Relaxed structures: Fm-3m Mg2Si(110) on Fm-3m Na2S(110)

1 cell of Mg2Si(110) on 1 of Na2S(110), with [1-10] along [1-10]; the film is strained by +2.4% and +2.4% in the plane and −1.0% along its normal. The learned potential PET-MAD placed the film on the substrate, for up to three pairs of terminations. DFT then relaxed up to 6 Å on each side of the interface, with the rest of the substrate held and the rest of the film rigid, and the same atoms of each slab alone.

The interface (20 Mg, 16 Na, 8 S and 10 Si atoms), relaxed in r2SCAN+rVV10:
54
Lattice="4.5791 0 0 0 6.4759 0 0 0 51.2" pbc="T T F"
Na 0.003 1.747 6.555
S 2.294 3.237 6.583
Na 0.004 4.723 6.561
S 0 0.001 8.736
Na 2.29 1.627 8.816
Na 2.289 4.849 8.813
Na 0 1.619 11.084
S 2.29 3.238 11.084
Na 0 4.857 11.084
S 0 0 13.374
Na 2.29 1.619 13.374
Na 2.29 4.857 13.374
Na 0 1.619 15.664
S 2.29 3.238 15.664
Na 0 4.857 15.664
S 0 0 17.953
Na 2.29 1.619 17.953
Na 2.29 4.857 17.953
S 2.29 3.24 20.196
Na 0.001 4.846 20.249
Na 0 1.631 20.251
Na 2.29 1.621 22.484
Na 2.29 4.869 22.481
S 0.001 0.007 22.665
Mg 0.001 1.676 24.811
Si 2.291 3.248 24.848
Mg 0.001 4.822 24.809
Si 0.001 0.011 26.977
Mg 2.291 1.627 27.012
Mg 2.291 4.871 27.012
Mg 0.001 1.642 29.218
Si 2.291 3.249 29.238
Mg 0.001 4.856 29.218
Si 0.001 0.011 31.441
Mg 2.29 1.622 31.441
Mg 2.291 4.877 31.44
Mg 0.001 1.639 33.653
Si 2.29 3.249 33.653
Mg 0 4.86 33.653
Si 0.001 0.011 35.865
Mg 2.29 1.622 35.866
Mg 2.291 4.877 35.865
Mg 0.001 1.639 38.077
Si 2.29 3.249 38.078
Mg 0 4.86 38.078
Si 0.001 0.011 40.29
Mg 2.29 1.622 40.291
Mg 2.291 4.877 40.29
Mg 0.002 1.617 42.514
Si 2.291 3.249 42.549
Mg 0.001 4.884 42.515
Mg 2.291 1.463 44.592
Mg 2.29 5.025 44.598
Si 0.001 0.012 44.713

The strained slab of Fm-3m Mg2Si(110) alone (20 Mg and 10 Si atoms), relaxed in r2SCAN+rVV10:
30
Lattice="4.5791 0 0 0 6.4759 0 0 0 33.6" pbc="T T F"
Si 2.29 3.256 6.859
Mg 0 1.796 6.978
Mg 0 4.704 6.984
Si 4.579 0.017 9.024
Mg 2.289 1.655 9.061
Mg 2.29 4.858 9.062
Mg 4.578 1.658 11.27
Si 2.289 3.256 11.302
Mg 4.579 4.851 11.271
Si 4.577 0.017 13.469
Mg 2.287 1.628 13.469
Mg 2.288 4.882 13.469
Mg 4.577 1.644 15.681
Si 2.287 3.255 15.681
Mg 4.576 4.866 15.682
Si 4.577 0.017 17.894
Mg 2.287 1.628 17.894
Mg 2.288 4.882 17.893
Mg 4.577 1.644 20.106
Si 2.287 3.255 20.106
Mg 4.576 4.866 20.106
Si 4.577 0.017 22.319
Mg 2.287 1.628 22.319
Mg 2.288 4.882 22.318
Mg 4.578 1.622 24.542
Mg 4.577 4.889 24.543
Si 2.288 3.255 24.577
Mg 2.287 1.468 26.62
Mg 2.287 5.031 26.627
Si 4.577 0.018 26.741
